Relaxed structures: Cmcm ZrSi(010) on Cmcm ZrSi2(010)

1 cell of ZrSi(010) on 1 of ZrSi2(010), with [001] along [001]; the film is strained by −2.1% and −2.3% in the plane and +0.9% along its normal. The learned potential PET-MAD placed the film on the substrate, for up to three pairs of terminations. DFT then relaxed up to 6 Å on each side of the interface, with the rest of the substrate held and the rest of the film rigid, and the same atoms of each slab alone.

The interface (14 Si and 10 Zr atoms), relaxed in r2SCAN+rVV10:
24
Lattice="3.6636 0 0 0 3.682 0 0 0 40.96" pbc="T T F"
Si 2.745 1.839 6.505
Zr 0.913 3.681 7.094
Si 2.746 0.001 9.211
Si 0.916 1.842 9.208
Zr 2.748 1.841 11.358
Si 0.916 0 12.153
Si 2.748 0 13.695
Zr 0.916 1.841 14.489
Si 0.916 0.001 16.647
Si 2.748 1.842 16.65
Zr 2.748 0.001 18.78
Si 0.916 1.842 19.628
Si 2.748 1.843 21.171
Zr 0.916 0.002 21.819
Zr 2.748 1.843 23.925
Si 0.916 0.003 24.595
Si 2.748 0.003 26.148
Zr 0.916 1.844 26.849
Zr 2.748 0.003 28.915
Si 0.916 1.844 29.614
Si 2.749 1.844 31.171
Zr 0.917 0.002 31.809
Zr 2.747 1.842 33.972
Si 0.915 0.001 34.533

The strained slab of Cmcm ZrSi(010) alone (6 Si and 6 Zr atoms), relaxed in r2SCAN+rVV10:
12
Lattice="3.6636 0 0 0 3.682 0 0 0 26.88" pbc="T T F"
Si 2.75 1.85 6.766
Zr 0.918 0.009 7.309
Zr 2.75 1.851 9.498
Si 0.918 0.01 10.12
Si 2.75 0.01 11.705
Zr 0.919 1.851 12.406
Zr 2.751 0.01 14.472
Si 0.919 1.851 15.171
Si 2.751 1.852 16.728
Zr 0.92 0.009 17.366
Zr 2.75 1.85 19.529
Si 0.918 0.009 20.09

The interface (14 Si and 10 Zr atoms), relaxed in r2SCAN+rVV10:
24
Lattice="3.6636 0 0 0 3.682 0 0 0 43.2" pbc="T T F"
Si 2.749 0.001 7.559
Si 0.911 1.836 7.557
Zr 2.746 1.838 9.732
Si 0.915 3.68 10.474
Si 2.748 0 12.032
Zr 0.916 1.841 12.827
Si 0.916 0 14.964
Si 2.748 1.841 14.965
Zr 2.748 0 17.098
Si 0.916 1.841 17.954
Si 2.748 1.841 19.647
Zr 0.917 0 20.088
Si 0.918 1.841 22.174
Zr 2.75 0 22.927
Zr 0.918 1.841 24.99
Si 2.75 0 25.665
Si 0.919 0.001 27.24
Zr 2.751 1.842 27.94
Zr 0.919 0.001 30.006
Si 2.751 1.842 30.706
Si 0.92 1.842 32.262
Zr 2.752 0 32.901
Zr 0.918 1.84 35.063
Si 2.749 3.681 35.625

The interface (14 Si and 10 Zr atoms), relaxed in r2SCAN+rVV10:
24
Lattice="3.6636 0 0 0 3.682 0 0 0 40.96" pbc="T T F"
Zr 2.744 3.681 6.724
Si 0.914 1.838 7.062
Si 2.747 1.84 8.749
Zr 0.915 3.68 9.657
Si 2.748 0 11.77
Si 0.916 1.841 11.768
Zr 2.748 1.841 13.906
Si 0.916 0 14.701
Si 2.748 3.681 16.219
Zr 0.917 1.84 17.037
Si 0.911 0.001 19.177
Si 2.745 1.844 19.179
Si 0.899 1.852 21.113
Zr 2.73 0.011 21.419
Zr 0.891 1.857 23.747
Si 2.723 0.016 24.342
Si 0.892 0.016 25.941
Zr 2.724 1.857 26.641
Zr 0.892 0.016 28.707
Si 2.724 1.857 29.407
Si 0.893 1.857 30.963
Zr 2.725 0.015 31.602
Zr 0.891 1.855 33.764
Si 2.723 0.014 34.325
